Relaxed structures: P63/mmc BN(0001) on Cmcm Gd3NbO7(111)

12 cells of BN(0001) on 1 of Gd3NbO7(111), with [5-4-10] along [1-10]; the film is strained by −0.4% and −3.9% in the plane and −1.2% along its normal. The learned potential PET-MAD placed the film on the substrate, for up to three pairs of terminations. DFT then relaxed up to 6 Å on each side of the interface, with the rest of the substrate held and the rest of the film rigid, and the same atoms of each slab alone.

The interface (72 B, 24 Gd, 72 N, 8 Nb and 56 O atoms), relaxed in r2SCAN+rVV10:
232
Lattice="6.4488 0 0 -2.1691 9.66 0 0 0 50.4" pbc="T T F"
O -0.547 3.801 6.582
O 2.729 4.228 6.923
O 0.701 6.841 7
Nb 4.372 3.713 7.518
Gd -0.27 8.419 7.861
Gd 0.955 5.072 7.974
O 3.994 7.755 8.1
O 0.953 0.798 8.159
O 4.264 2.256 8.707
O 4.947 4.942 8.844
Gd 5.465 0.259 8.861
O 1.202 9.41 9.161
Nb 4.143 6.655 9.645
Gd 2.037 1.689 9.82
O -0.462 7.234 9.788
O 2.272 6.145 9.882
O 0.993 3.709 9.965
O 3.608 8.348 10.604
O 6.117 1.331 10.749
Gd 5.353 3.485 10.742
Gd 1.245 8.065 10.918
O 4.394 5.534 11.375
O 1.875 0.033 11.536
O 3.272 2.782 11.513
Gd 2.231 4.775 11.932
Nb 4.228 9.53 12.082
O 2.344 9.453 12.537
O 0.994 6.67 12.612
O -0.255 3.843 12.743
Gd 2.962 1.347 13.223
Gd -1.034 6.038 13.394
O 4.476 8.137 13.406
O 0.541 1.093 13.537
O 3.282 5.657 13.866
O 1.878 3.269 14.212
Nb -0.029 2.806 14.405
Gd 2.111 7.636 14.405
O 4.513 2.343 14.598
O 0.939 9.616 14.944
O -0.599 4.519 15.273
O -0.255 7.135 15.404
Gd -1.194 9.234 15.416
Gd 3.428 4.265 15.587
O 0.196 1.769 16.067
O 3.227 8.602 16.198
O 1.878 5.819 16.273
Gd 4.28 0.897 16.766
Nb -0.029 5.727 16.766
O 3.163 2.852 17.335
O 4.513 5.635 17.26
O 1.914 0.025 17.466
Gd 2.962 7.189 17.946
Gd 1.135 2.22 18.117
O 0.196 4.319 18.128
O 0.541 6.935 18.26
O 5.451 1.839 18.589
O 1.878 9.111 18.934
Gd 4.28 3.818 19.128
Nb -0.029 8.648 19.128
O 4.513 8.185 19.321
O 3.108 5.798 19.666
O 1.595 0.712 19.98
O 1.887 3.348 20.167
Gd 0.969 5.472 20.191
Gd 5.623 0.429 20.274
O -1.054 4.789 20.842
O 0.136 7.65 20.862
O 4.035 1.96 20.951
Gd 4.217 6.699 21.411
Nb 2.155 1.958 21.512
O 0.22 1.761 21.941
O 3.247 8.684 22.037
O 2.066 6.035 22.159
Gd 5.147 3.358 22.574
O 2.33 0.539 22.932
O 2.786 3.13 22.943
Gd 1.181 8.104 23.044
O 4.179 5.343 23.495
O 0.367 4.461 23.631
Gd 6.36 0.087 23.708
Nb 2.207 4.977 23.843
O -0.941 7.814 23.946
O 5.323 2.075 24.355
O 2.225 9.257 24.609
Gd 3.359 1.54 24.757
O 1.539 6.45 24.79
Gd -0.704 5.955 24.942
O 2.643 3.821 25.403
B 2.521 3.697 26.882
N 3.473 2.549 27.284
N 1.122 3.389 27.276
N 1.676 0.966 27.431
B 0.725 2.063 27.431
B 4.84 2.83 27.421
N 5.239 4.198 27.379
B 0.189 4.431 27.434
N 2.907 4.997 27.515
B 4.268 5.247 27.54
N 0.576 5.803 27.526
N 4.708 6.61 27.549
B 3.06 1.244 27.586
N 5.799 1.786 27.607
B 1.98 6.054 27.606
B -0.903 9.285 27.628
B 5.387 0.442 27.704
B -0.355 6.872 27.683
B 3.746 7.678 27.684
N 0.047 8.22 27.738
N 4.163 9.026 27.682
N 4.001 0.18 27.788
N 2.374 7.407 27.794
B 1.435 8.481 27.778
N 4.87 2.819 30.743
B 1.159 3.364 30.734
N 2.54 3.625 30.749
B 5.276 4.169 30.734
N 0.21 4.431 30.723
B 1.7 0.95 30.837
N 3.082 1.211 30.834
B 5.819 1.754 30.79
N 0.753 2.014 30.767
B 3.488 2.561 30.77
B 2.946 4.973 30.769
N 4.329 5.237 30.761
B 0.617 5.778 30.803
N 1.998 6.039 30.835
B 4.734 6.584 30.84
B 4.03 0.145 30.885
N 5.412 0.406 30.876
N -0.332 6.845 30.85
B 2.403 7.388 30.89
N 3.786 7.649 30.896
B 0.074 8.195 30.899
N 1.455 8.455 30.923
B 4.191 9 30.897
N -0.875 9.26 30.893
N 3.995 0.182 34.091
B 5.376 0.442 34.092
N 1.664 0.987 34.091
B 3.046 1.247 34.092
N 5.783 1.792 34.091
B 0.716 2.052 34.092
N 3.452 2.597 34.091
B 4.834 2.857 34.092
N 1.122 3.402 34.091
B 2.504 3.662 34.092
N 5.241 4.207 34.091
B 0.173 4.467 34.092
N 2.91 5.012 34.091
B 4.292 5.272 34.092
N 0.58 5.817 34.091
B 1.961 6.077 34.092
N 4.698 6.622 34.091
B -0.369 6.882 34.092
N 2.368 7.427 34.091
B 3.75 7.687 34.092
N 0.038 8.232 34.091
B 1.419 8.492 34.092
N 4.156 9.037 34.091
B -0.911 9.297 34.092
B 3.993 0.182 37.289
N 5.375 0.442 37.289
B 1.663 0.987 37.289
N 3.045 1.247 37.289
B 5.781 1.792 37.289
N 0.715 2.052 37.289
B 3.451 2.597 37.289
N 4.833 2.857 37.289
B 1.121 3.402 37.289
N 2.503 3.662 37.289
B 5.239 4.207 37.289
N 0.172 4.467 37.289
B 2.909 5.012 37.289
N 4.291 5.272 37.289
B 0.578 5.817 37.289
N 1.96 6.077 37.289
B 4.697 6.622 37.289
N -0.37 6.882 37.289
B 2.367 7.427 37.289
N 3.748 7.687 37.289
B 0.036 8.232 37.289
N 1.418 8.492 37.289
B 4.155 9.037 37.289
N -0.912 9.297 37.289
N 3.992 0.172 40.578
B 5.375 0.432 40.578
N 1.662 0.977 40.578
B 3.044 1.237 40.578
N 5.78 1.782 40.578
B 0.714 2.042 40.578
N 3.45 2.587 40.578
B 4.832 2.847 40.578
N 1.12 3.392 40.578
B 2.502 3.652 40.578
N 5.238 4.197 40.578
B 0.172 4.457 40.578
N 2.908 5.002 40.578
B 4.29 5.262 40.578
N 0.577 5.807 40.578
B 1.96 6.067 40.578
N 4.696 6.612 40.578
B -0.371 6.872 40.578
N 2.365 7.417 40.578
B 3.748 7.677 40.578
N 0.035 8.222 40.578
B 1.417 8.482 40.578
N 4.154 9.027 40.578
B -0.913 9.287 40.578
B 4.023 0.164 43.866
N 5.405 0.425 43.864
B 1.692 0.969 43.866
N 3.074 1.23 43.864
B 5.811 1.774 43.866
N 0.744 2.035 43.864
B 3.481 2.579 43.866
N 4.862 2.84 43.864
B 1.15 3.384 43.866
N 2.532 3.645 43.864
B 5.269 4.189 43.866
N 0.202 4.45 43.864
B 2.938 4.994 43.866
N 4.32 5.255 43.864
B 0.608 5.799 43.866
N 1.99 6.06 43.864
B 4.726 6.604 43.866
N -0.341 6.865 43.864
B 2.396 7.409 43.866
N 3.778 7.67 43.864
B 0.066 8.214 43.866
N 1.448 8.475 43.864
B 4.184 9.019 43.866
N -0.883 9.28 43.864

The strained slab of P63/mmc BN(0001) alone (72 B and 72 N atoms), relaxed in r2SCAN+rVV10:
144
Lattice="6.4488 0 0 -2.1691 9.66 0 0 0 30.24" pbc="T T F"
N 3.456 2.561 6.939
B 4.838 2.823 6.938
N 1.126 3.367 6.906
B 2.508 3.628 6.917
N 5.244 4.173 6.901
B 0.178 4.434 6.92
N 2.914 4.979 6.924
B 4.296 5.239 6.948
N 1.668 0.953 7.044
B 3.05 1.213 7.027
N 5.786 1.757 6.989
B 0.72 2.018 6.978
N 0.584 5.784 6.969
B 1.966 6.044 6.993
N 4.702 6.588 7.024
B -0.365 6.848 7.041
N 3.998 0.148 7.09
B 5.38 0.409 7.072
N 2.372 7.391 7.075
B 3.754 7.653 7.082
N 0.041 8.197 7.107
B 1.423 8.458 7.103
N 4.16 9.003 7.113
B -0.907 9.264 7.099
B 4.022 0.162 10.348
N 5.404 0.422 10.346
B 1.692 0.966 10.328
N 3.073 1.227 10.322
B 5.81 1.771 10.305
N 0.743 2.032 10.295
B 3.48 2.576 10.284
N 4.862 2.837 10.273
B 1.149 3.381 10.271
N 2.531 3.642 10.263
B 5.267 4.186 10.27
N 0.201 4.447 10.267
B 2.937 4.991 10.282
N 4.319 5.252 10.284
B 0.607 5.796 10.302
N 1.989 6.057 10.31
B 4.726 6.601 10.325
N -0.341 6.861 10.336
B 2.395 7.406 10.346
N 3.777 7.666 10.356
B 0.065 8.211 10.358
N 1.447 8.472 10.365
B 4.183 9.016 10.359
N -0.883 9.277 10.362
N 4.017 0.178 13.605
B 5.398 0.439 13.606
N 1.686 0.983 13.605
B 3.068 1.244 13.606
N 5.805 1.788 13.605
B 0.738 2.049 13.606
N 3.474 2.593 13.605
B 4.856 2.854 13.606
N 1.144 3.398 13.605
B 2.526 3.659 13.606
N 5.263 4.203 13.605
B 0.196 4.464 13.606
N 2.932 5.008 13.605
B 4.314 5.269 13.606
N 0.602 5.813 13.605
B 1.984 6.074 13.606
N 4.72 6.618 13.605
B -0.347 6.879 13.606
N 2.39 7.423 13.605
B 3.772 7.684 13.606
N 0.06 8.228 13.605
B 1.441 8.489 13.606
N 4.178 9.033 13.605
B -0.889 9.294 13.606
B 4.015 0.178 16.803
N 5.397 0.438 16.803
B 1.685 0.983 16.803
N 3.067 1.243 16.803
B 5.804 1.788 16.803
N 0.737 2.048 16.803
B 3.473 2.593 16.803
N 4.855 2.853 16.803
B 1.143 3.398 16.803
N 2.525 3.658 16.803
B 5.261 4.203 16.803
N 0.194 4.463 16.803
B 2.931 5.008 16.803
N 4.313 5.268 16.803
B 0.601 5.813 16.803
N 1.983 6.073 16.803
B 4.719 6.618 16.803
N -0.348 6.878 16.803
B 2.389 7.423 16.803
N 3.771 7.683 16.803
B 0.058 8.228 16.803
N 1.44 8.488 16.803
B 4.177 9.033 16.803
N -0.89 9.293 16.803
N 4.014 0.168 20.092
B 5.397 0.429 20.092
N 1.684 0.973 20.092
B 3.066 1.234 20.092
N 5.802 1.778 20.092
B 0.736 2.039 20.092
N 3.472 2.583 20.092
B 4.854 2.844 20.092
N 1.142 3.388 20.092
B 2.524 3.649 20.092
N 5.26 4.193 20.092
B 0.194 4.454 20.092
N 2.93 4.998 20.092
B 4.312 5.259 20.092
N 0.599 5.803 20.092
B 1.982 6.064 20.092
N 4.718 6.608 20.092
B -0.348 6.869 20.092
N 2.388 7.413 20.092
B 3.77 7.674 20.092
N 0.057 8.218 20.092
B 1.44 8.479 20.092
N 4.176 9.023 20.092
B -0.891 9.284 20.092
B 4.045 0.161 23.381
N 5.427 0.421 23.378
B 1.715 0.966 23.381
N 3.096 1.227 23.378
B 5.833 1.771 23.381
N 0.766 2.031 23.378
B 3.503 2.576 23.381
N 4.885 2.837 23.378
B 1.172 3.381 23.381
N 2.554 3.642 23.378
B 5.291 4.186 23.381
N 0.224 4.447 23.378
B 2.96 4.991 23.381
N 4.342 5.252 23.378
B 0.63 5.796 23.381
N 2.012 6.057 23.378
B 4.748 6.601 23.381
N -0.318 6.862 23.378
B 2.418 7.406 23.381
N 3.8 7.667 23.378
B 0.088 8.211 23.381
N 1.47 8.472 23.378
B 4.206 9.016 23.381
N -0.861 9.277 23.378

The interface (72 B, 24 Gd, 72 N, 8 Nb and 56 O atoms), relaxed in r2SCAN+rVV10:
232
Lattice="6.4488 0 0 -2.1691 9.66 0 0 0 50.4" pbc="T T F"
O 3.62 1.809 6.549
O 2.739 8.841 7.09
Gd -1.528 9.311 7.157
Gd 2.998 4.01 7.303
O 2 5.966 7.388
O 1.047 3.537 7.686
Nb 4.151 0.695 7.954
O -1.282 7.467 8.078
O 6.005 1.175 8.308
Gd 0.041 5.505 8.343
O 2.207 0.277 8.482
Gd 3.03 7.157 8.924
O 3.579 2.471 9.047
O 4.109 5.046 8.977
Gd 1.203 2.243 9.423
O 2.159 9.208 9.758
O 0.99 6.582 9.958
O -0.259 3.836 10.056
Nb 4.239 3.626 10.46
Gd 0.078 8.597 10.524
O 2.36 3.67 11.015
O 0.994 0.812 11.121
O 4.049 7.599 11.072
Gd 5.401 0.114 11.696
Gd 0.78 5.188 11.704
O 4.511 2.248 11.797
O 4.821 4.911 11.941
O 1.113 9.474 12.27
O -0.291 7.087 12.616
Gd 2.111 1.794 12.809
Nb 4.25 6.624 12.809
O 2.344 6.161 13.002
O 0.939 3.773 13.348
O 3.68 8.337 13.677
O -0.255 1.293 13.808
Gd 5.255 3.392 13.82
Gd 1.259 8.083 13.991
O 4.476 5.587 14.471
O 3.227 2.76 14.602
O -0.291 9.637 14.677
Gd 2.111 4.715 15.17
Nb 4.25 9.545 15.17
O 0.994 6.67 15.739
O 2.344 9.453 15.664
O -0.255 3.843 15.87
Gd 2.962 1.347 16.35
Gd -1.034 6.038 16.521
O 4.476 8.137 16.532
O 0.541 1.093 16.664
O 3.282 5.657 16.993
O 1.878 3.269 17.338
Nb -0.029 2.806 17.532
Gd 2.111 7.636 17.532
O 4.513 2.343 17.725
O 0.939 9.616 18.07
O -0.599 4.519 18.4
O -0.255 7.135 18.531
Gd -1.194 9.234 18.542
Gd 3.428 4.265 18.714
O 0.196 1.769 19.194
O 3.227 8.602 19.324
O 1.878 5.819 19.4
Nb -0.005 5.762 19.884
Gd 4.2 0.849 19.973
O 3.129 2.832 20.446
O 4.525 5.602 20.422
O 1.938 0.009 20.58
Gd 2.971 7.216 21.068
Gd 1.09 2.151 21.224
O 0.26 4.309 21.25
O 0.552 6.943 21.363
O 5.404 1.841 21.887
O 1.901 9.106 22.022
Gd 4.388 3.9 22.149
O 4.536 8.213 22.408
Nb 0.032 8.695 22.352
O 3.093 5.828 22.822
O 1.605 0.766 23.069
Gd 0.942 5.404 23.174
O 2.139 3.385 23.306
Gd 5.543 0.366 23.676
O -0.995 4.749 23.878
O 0.165 7.521 23.857
Gd 4.489 6.742 24.279
O 3.751 1.266 24.635
Nb 2.095 2.013 24.57
O 3.022 8.245 24.981
O 0.408 1.567 25.113
B 2.798 7.97 26.433
N 1.91 5.137 26.718
N 3.74 6.754 26.763
N 1.38 7.608 26.798
N 2.444 2.69 26.937
B 3.307 5.415 26.874
B 0.989 6.268 26.881
B 1.494 3.81 27.039
N 4.24 4.346 27.142
N -0.392 5.966 27.098
B -1.364 7.029 27.124
B 3.858 2.983 27.194
B -0.81 4.616 27.219
B 0.447 8.619 27.172
N 3.181 9.198 27.231
N 3.004 0.322 27.335
N -0.951 8.367 27.308
B 4.405 0.582 27.353
B 2.039 1.362 27.432
N 0.153 3.561 27.375
N 4.79 1.954 27.508
B -1.914 9.442 27.475
B -0.261 2.204 27.56
N 0.688 1.135 27.762
B 2.262 5.161 30.434
N 1.314 6.228 30.38
N 1.858 3.809 30.494
N -0.472 4.618 30.533
N 3.645 5.423 30.457
B -0.068 5.968 30.456
B 4.049 6.775 30.493
N -1.017 7.033 30.498
B 1.718 7.58 30.466
N 3.099 7.838 30.528
N 0.772 8.645 30.54
B 3.347 0.332 30.629
B 2.806 2.746 30.612
B 0.475 3.551 30.588
B 4.593 4.36 30.556
B -0.611 8.382 30.57
B 3.508 9.184 30.641
N 4.728 0.591 30.687
B 1.011 1.137 30.691
N 2.394 1.398 30.652
B 5.133 1.943 30.709
N 0.066 2.209 30.727
N 4.186 3.013 30.654
N -1.558 9.444 30.689
N 3.359 0.349 33.843
B 4.741 0.61 33.844
N 1.029 1.154 33.843
B 2.41 1.415 33.844
N 5.147 1.959 33.843
B 0.08 2.22 33.844
N 2.817 2.764 33.843
B 4.198 3.025 33.844
N 0.486 3.569 33.843
B 1.868 3.83 33.844
N 4.605 4.374 33.843
B -0.462 4.635 33.844
N 2.274 5.179 33.843
B 3.656 5.44 33.844
N -0.056 5.984 33.843
B 1.326 6.245 33.844
N 4.063 6.789 33.843
B -1.005 7.05 33.844
N 1.732 7.594 33.843
B 3.114 7.855 33.844
N -0.598 8.399 33.843
B 0.784 8.66 33.844
N 3.52 9.204 33.843
B -1.547 9.465 33.844
B 3.358 0.349 37.041
N 4.74 0.609 37.041
B 1.027 1.154 37.041
N 2.409 1.414 37.041
B 5.146 1.959 37.041
N 0.079 2.219 37.041
B 2.815 2.764 37.041
N 4.197 3.024 37.041
B 0.485 3.569 37.041
N 1.867 3.829 37.041
B 4.603 4.374 37.041
N -0.463 4.634 37.041
B 2.273 5.179 37.041
N 3.655 5.439 37.041
B -0.057 5.984 37.041
N 1.325 6.244 37.041
B 4.061 6.789 37.041
N -1.006 7.049 37.041
B 1.731 7.594 37.041
N 3.113 7.854 37.041
B -0.6 8.399 37.041
N 0.782 8.659 37.041
B 3.519 9.204 37.041
N -1.548 9.464 37.041
N 3.357 0.339 40.33
B 4.739 0.599 40.33
N 1.026 1.144 40.33
B 2.409 1.404 40.33
N 5.145 1.949 40.33
B 0.078 2.209 40.33
N 2.814 2.754 40.33
B 4.197 3.014 40.33
N 0.484 3.559 40.33
B 1.866 3.819 40.33
N 4.602 4.364 40.33
B -0.464 4.624 40.33
N 2.272 5.169 40.33
B 3.654 5.429 40.33
N -0.058 5.974 40.33
B 1.324 6.234 40.33
N 4.06 6.779 40.33
B -1.006 7.039 40.33
N 1.73 7.584 40.33
B 3.112 7.844 40.33
N -0.601 8.389 40.33
B 0.782 8.649 40.33
N 3.518 9.194 40.33
B -1.549 9.454 40.33
B 3.387 0.332 43.618
N 4.769 0.592 43.616
B 1.057 1.137 43.618
N 2.439 1.397 43.616
B 5.175 1.942 43.618
N 0.108 2.202 43.616
B 2.845 2.747 43.618
N 4.227 3.007 43.616
B 0.515 3.551 43.618
N 1.896 3.812 43.616
B 4.633 4.356 43.618
N -0.434 4.617 43.616
B 2.303 5.162 43.618
N 3.684 5.422 43.616
B -0.028 5.966 43.618
N 1.354 6.227 43.616
B 4.091 6.771 43.618
N -0.976 7.032 43.616
B 1.76 7.577 43.618
N 3.142 7.837 43.616
B -0.57 8.382 43.618
N 0.812 8.642 43.616
B 3.548 9.187 43.618
N -1.519 9.447 43.616
